Relaxed surfaces of ZnMoO4 (P2/c)

Miller indices refer to the conventional cell with roughly a = 4.7 Å, b = 5.8 Å, c = 4.9 Å, beta = 90.3°. A slab's termination, or an adsorbate's site, needn't be the most stable one. Unless it was free, the lattice is the bulk crystal's, which may come from another functional.

A (010) slab with OH added as an adsorbate (1 H, 8 Mo, 33 O and 8 Zn atoms, net moment 1 μB), relaxed in r2SCAN with the first 24 atoms held:
50
Lattice="4.666 4.8692 0 -4.6876 4.8692 0 0 0 24.6483" pbc="T T F"
O -1.134 2.763 6.022
O -3.559 4.541 6.022
O 1.118 4.541 6.022
O -1.145 7.633 6.022
Zn -2.352 6.087 6.617
Zn 2.325 6.087 6.617
Mo -0.008 3.652 7.047
Mo -0.019 8.521 7.047
O 1.03 2.188 7.614
O -1.047 5.116 7.614
O 3.63 5.116 7.614
O 1.02 7.058 7.614
O -1.031 2.7 8.792
O -3.662 4.604 8.792
O 1.015 4.604 8.792
O -1.042 7.569 8.792
Mo -0.003 1.217 9.309
Mo -0.013 6.087 9.309
Zn -2.346 3.652 9.973
Zn 2.33 3.652 9.973
O 1.186 1.985 10.378
O -1.202 5.319 10.378
O 3.475 5.319 10.378
O 1.175 6.854 10.378
O -1.2 2.877 11.782
O -3.487 4.425 11.763
O 1.176 4.409 11.761
O -1.203 7.763 11.788
Zn -2.352 6.097 12.186
Zn 2.331 6.074 12.154
Mo -0.011 3.656 12.842
Mo 0.003 8.528 12.846
O -1.026 5.14 13.347
O 1.027 7.031 13.337
O 1.013 2.169 13.371
O 3.65 5.152 13.352
O -3.645 4.616 14.521
O 1.044 4.598 14.513
O -1.015 7.561 14.538
O -1.051 2.698 14.593
Mo -0.031 1.203 15.088
Mo 0.038 6.091 15.073
Zn 2.309 3.586 15.517
Zn -2.376 3.667 15.666
O 3.538 5.157 16.11
O -1.066 5.254 16.146
O 1.172 6.902 16.119
O 1.137 2.04 16.156
H -3.014 5.402 17.377
O -2.698 4.488 17.547

A (010) slab (8 Mo, 32 O and 8 Zn atoms), relaxed in HSE06+D4 with the first 24 atoms held:
48
Lattice="4.666 4.8692 0 -4.6876 4.8692 0 0 0 24.6483" pbc="T T F"
O -1.134 2.763 6.022
O -3.559 4.541 6.022
O 1.118 4.541 6.022
O -1.145 7.633 6.022
Zn -2.352 6.087 6.617
Zn 2.325 6.087 6.617
Mo -0.008 3.652 7.047
Mo -0.019 8.521 7.047
O 1.03 2.188 7.614
O -1.047 5.116 7.614
O 3.63 5.116 7.614
O 1.02 7.058 7.614
O -1.031 2.7 8.792
O -3.662 4.604 8.792
O 1.015 4.604 8.792
O -1.042 7.569 8.792
Mo -0.003 1.217 9.309
Mo -0.013 6.087 9.309
Zn -2.346 3.652 9.973
Zn 2.33 3.652 9.973
O 1.186 1.985 10.378
O -1.202 5.319 10.378
O 3.475 5.319 10.378
O 1.175 6.854 10.378
O -1.186 2.893 11.765
O -3.507 4.41 11.765
O 1.17 4.41 11.765
O -1.197 7.763 11.765
Zn -2.352 6.087 12.175
Zn 2.325 6.087 12.175
Mo -0.008 3.652 12.817
Mo -0.019 8.521 12.817
O 1.008 2.177 13.327
O -1.024 5.127 13.327
O 3.652 5.127 13.327
O 0.997 7.046 13.327
O -1.034 2.677 14.494
O -3.659 4.627 14.494
O 1.017 4.627 14.494
O -1.044 7.546 14.494
Mo -0.003 1.217 15.05
Mo -0.013 6.087 15.05
Zn -2.346 3.652 15.463
Zn 2.33 3.652 15.463
O 1.11 2.089 16.069
O -1.126 5.215 16.069
O 3.551 5.215 16.069
O 1.099 6.958 16.069

A (010) slab with OH added as an adsorbate (1 H, 8 Mo, 33 O and 8 Zn atoms, net moment 1 μB), relaxed in HSE06+D4 with the first 24 atoms held:
50
Lattice="4.666 4.8692 0 -4.6876 4.8692 0 0 0 24.6483" pbc="T T F"
O -1.134 2.763 6.022
O -3.559 4.541 6.022
O 1.118 4.541 6.022
O -1.145 7.633 6.022
Zn -2.352 6.087 6.617
Zn 2.325 6.087 6.617
Mo -0.008 3.652 7.047
Mo -0.019 8.521 7.047
O 1.03 2.188 7.614
O -1.047 5.116 7.614
O 3.63 5.116 7.614
O 1.02 7.058 7.614
O -1.031 2.7 8.792
O -3.662 4.604 8.792
O 1.015 4.604 8.792
O -1.042 7.569 8.792
Mo -0.003 1.217 9.309
Mo -0.013 6.087 9.309
Zn -2.346 3.652 9.973
Zn 2.33 3.652 9.973
O 1.186 1.985 10.378
O -1.202 5.319 10.378
O 3.475 5.319 10.378
O 1.175 6.854 10.378
O -1.189 2.885 11.783
O -3.503 4.417 11.761
O 1.16 4.4 11.759
O -1.192 7.771 11.788
Zn -2.354 6.097 12.193
Zn 2.331 6.073 12.161
Mo -0.01 3.654 12.827
Mo 0.005 8.523 12.83
O -1.022 5.127 13.33
O 3.655 5.14 13.333
O 1.013 7.04 13.316
O 1.001 2.179 13.352
O -3.665 4.614 14.488
O 1.026 4.595 14.481
O -1.018 7.545 14.507
O -1.054 2.681 14.557
Mo -0.055 1.191 15.044
Mo 0.02 6.079 15.038
Zn 2.287 3.561 15.456
Zn -2.393 3.651 15.602
O 1.105 2.006 16.111
O 3.534 5.164 16.065
O -1.066 5.252 16.101
O 1.143 6.883 16.073
H -3.055 5.415 17.321
O -2.758 4.499 17.522
